Relaxed surfaces of LiMg6Rh (I4/mmm)

Miller indices refer to the conventional cell with roughly a = 4.6 Å, c = 14.7 Å. A slab's termination, or an adsorbate's site, needn't be the most stable one. Unless it was free, the lattice is the bulk crystal's, which may come from another functional.

A (001) slab (2 Li, 12 Mg and 2 Rh atoms), relaxed in RPBE with the first 10 atoms held:
16
Lattice="4.69 0 0 0 4.69 0 0 0 26.9248" pbc="T T F"
Mg 0 0 5.983
Mg 2.345 2.345 6.121
Mg 2.345 0 8.161
Mg 0 2.345 8.161
Li 0 0 9.682
Rh 2.345 2.345 9.682
Mg 2.345 0 11.205
Mg 0 2.345 11.205
Mg 2.345 2.345 13.219
Mg 0 0 13.443
Mg 2.345 0 15.45
Mg 0 2.345 15.45
Li 2.345 2.345 16.978
Rh 0 0 17.075
Mg 2.345 0 18.507
Mg 0 2.345 18.507

A (001) slab with C added as an adsorbate (1 C, 4 Li, 24 Mg and 4 Rh atoms), relaxed in RPBE with the first 24 atoms held:
33
Lattice="4.69 4.69 0 -4.69 4.69 0 0 0 26.9248" pbc="T T F"
Mg 0 2.345 5.912
Mg -2.345 4.69 5.912
Mg 2.345 4.69 5.912
Mg 0 7.035 5.912
Rh 0 0 7.347
Rh 0 4.69 7.347
Li -2.345 2.345 7.439
Li 2.345 2.345 7.439
Mg 0 2.345 8.967
Mg -2.345 4.69 8.967
Mg 2.345 4.69 8.967
Mg 0 7.035 8.967
Mg 0 0 10.981
Mg 0 4.69 10.981
Mg -2.345 2.345 11.205
Mg 2.345 2.345 11.205
Mg 0 2.345 13.219
Mg -2.345 4.69 13.219
Mg 2.345 4.69 13.219
Mg 0 7.035 13.219
Li 0 0 14.743
Rh -2.345 2.345 14.743
Rh 2.345 2.345 14.743
Li 0 4.69 14.743
Mg -2.345 4.69 16.265
Mg 2.345 4.69 16.265
Mg 0 7.035 16.285
Mg 0 2.345 16.391
Mg -2.204 7.035 18.42
Mg 2.204 7.035 18.42
C 0 7.035 18.527
Mg 0 4.842 18.598
Mg 0 9.228 18.598

A (001) slab with C added as an adsorbate (1 C, 4 Li, 24 Mg and 4 Rh atoms), relaxed in RPBE with the first 20 atoms held:
33
Lattice="4.69 4.69 0 -4.69 4.69 0 0 0 26.9248" pbc="T T F"
Mg 0 0 5.983
Mg 0 4.69 5.983
Mg -2.345 2.345 6.121
Mg 2.345 2.345 6.121
Mg 0 2.345 8.161
Mg -2.345 4.69 8.161
Mg 2.345 4.69 8.161
Mg 0 7.035 8.161
Li 0 0 9.682
Rh -2.345 2.345 9.682
Rh 2.345 2.345 9.682
Li 0 4.69 9.682
Mg 0 2.345 11.205
Mg -2.345 4.69 11.205
Mg 2.345 4.69 11.205
Mg 0 7.035 11.205
Mg -2.345 2.345 13.219
Mg 2.345 2.345 13.219
Mg 0 0 13.443
Mg 0 4.69 13.443
Mg 0.002 2.281 15.456
Mg -2.409 4.692 15.456
Mg 2.409 4.69 15.457
Mg 0 7.099 15.457
Rh 0 4.69 16.74
Li -2.342 2.348 17.014
Li 2.346 2.346 17.019
Rh 0 0 17.176
Mg 0.001 2.365 18.645
Mg -2.325 4.691 18.645
Mg 2.327 4.693 18.644
Mg 0.003 7.017 18.644
C 0.001 4.691 18.674
